Relaxed structures: Ba0.5Pb0.5Hf0.5Ti0.5O3/BaHf0.5Sn0.5O3 on Ba0.5Pb0.5Hf0.5Ti0.5O3(001)

Each layer is strained to the substrate's lattice, and an alloy is one ordered cell. In a superlattice, the layers' middles were held while the interfaces relaxed.

Bulk BaHf0.5Sn0.5O3, strained in its (001) plane, started from a⁻a⁻c⁻ tilts (BaHf0.5Sn0.5O3), relaxed in r2SCAN:
{"group": "P-1", "cell": {"a": 5.734, "b": 5.734, "c": 5.85, "alpha": 119.35, "beta": 119.35, "gamma": 90.0}, "sites": [["Ba", "2i", 0.25, 0.7501, 0.5], ["Hf", "1a", 0, 0, 0], ["O", "2i", 0.2463, 0.2564, 0.0003], ["O", "2i", 0.2493, 0.2496, 0.4993], ["O", "2i", 0.2564, 0.754, 0.0004], ["Sn", "1e", 0.5, 0.5, 0]]}

A superlattice of the two layers (18 Ba, 12 Hf, 72 O, 6 Pb, 7 Sn and 5 Ti atoms), relaxed in r2SCAN:
120
Lattice="5.734 0 0 0 5.734 0 0.0682 -0.0674 49.7517" pbc="T T T"
Ba 2.85 -0.003 2.019
O 2.989 2.838 2.023
Pb 5.586 3.112 2.103
O 5.721 5.585 2.085
Ti 5.728 0.055 4.059
O 1.411 1.318 4.078
O 4.318 1.282 4.078
Hf 2.823 2.845 4.078
O 4.413 4.197 4.063
O 1.432 4.291 4.072
O 5.718 5.58 6.041
Ba 2.862 -0.008 6.108
O 2.984 2.841 6.15
Pb 5.606 3.05 6.086
O 1.501 1.443 8.12
Ti 2.892 2.842 8.125
O 1.488 4.23 8.088
O 4.282 4.242 8.129
Hf 0.025 5.709 8.125
O 4.295 1.455 8.161
O 2.811 2.867 10.104
Pb 0.133 2.939 10.156
O 0.062 5.618 10.208
Ba 2.912 5.717 10.156
O 1.437 1.353 12.184
O 4.384 1.368 12.151
Hf 2.904 2.83 12.187
O 1.423 4.293 12.223
O 4.37 4.307 12.19
Ti 0.037 5.697 12.187
O 5.745 0.043 14.167
Pb 5.674 2.721 14.218
Ba 2.896 5.677 14.218
O 2.997 2.793 14.27
O 1.578 1.41 16.236
Ti 2.856 2.81 16.24
O 1.554 4.228 16.229
O 4.31 4.252 16.232
Hf 0.033 5.633 16.247
O 4.399 1.483 16.27
O 3.018 2.817 18.231
O 0.044 0.077 18.334
Pb 5.56 2.587 18.275
Ba 2.887 5.669 18.282
O 1.48 1.355 20.338
O 4.454 1.467 20.306
Hf 2.844 2.814 20.313
O 1.45 4.342 20.327
O 4.354 4.381 20.305
Ti 0.031 5.603 20.332
O 5.747 0.077 22.313
Pb 5.615 2.548 22.286
O 3.051 2.816 22.372
Ba 2.888 5.661 22.381
O 4.444 1.479 24.433
O 1.446 4.193 24.446
O 1.575 1.31 24.458
Sn 2.918 2.816 24.463
O 4.263 4.335 24.502
Hf 0.056 5.655 24.455
Ba 0.059 2.804 26.546
O 2.922 2.799 26.566
O 0.061 5.688 26.553
Ba 2.923 5.677 26.57
O 4.34 1.337 28.671
O 1.458 1.396 28.677
Hf 2.928 2.806 28.67
O 4.398 4.217 28.665
O 1.518 4.277 28.665
Sn 0.061 5.674 28.668
Ba 0.064 2.803 30.776
O 2.932 2.805 30.775
O 0.064 5.668 30.779
Ba 2.932 5.67 30.778
O 1.506 1.374 32.885
O 4.36 1.371 32.885
Sn 2.935 2.8 32.885
O 1.51 4.228 32.885
O 4.363 4.225 32.885
Hf 0.068 5.667 32.885
Ba 0.068 2.8 34.993
O 2.935 2.8 34.996
O 0.068 5.667 34.99
Ba 2.935 5.667 34.993
O 1.493 1.361 37.102
O 4.373 1.358 37.102
Hf 2.935 2.8 37.102
O 1.497 4.241 37.102
O 4.377 4.238 37.102
Sn 0.068 5.667 37.102
Ba 0.068 2.8 39.21
O 2.935 2.8 39.207
O 0.068 5.667 39.213
Ba 2.935 5.667 39.21
O 1.501 1.377 41.307
O 4.355 1.36 41.307
Sn 2.937 2.795 41.308
O 1.518 4.231 41.31
O 4.372 4.214 41.311
Hf 0.07 5.663 41.309
Ba 0.071 2.792 43.409
O 2.938 2.787 43.409
O 0.072 5.664 43.408
Ba 2.938 5.658 43.407
O 1.528 1.319 45.516
O 4.408 1.375 45.512
Hf 2.94 2.788 45.505
O 1.472 4.2 45.5
O 4.353 4.254 45.502
Sn 0.073 5.654 45.508
Ba 0.076 2.789 47.62
O 2.943 2.797 47.603
O 0.074 5.636 47.613
Ba 2.94 5.651 47.596
Hf 0.079 -0.061 49.704
O 4.288 1.261 49.661
O 1.47 1.395 49.704
Sn 2.938 2.776 49.696
O 4.461 4.117 49.735
O 1.591 4.278 49.7
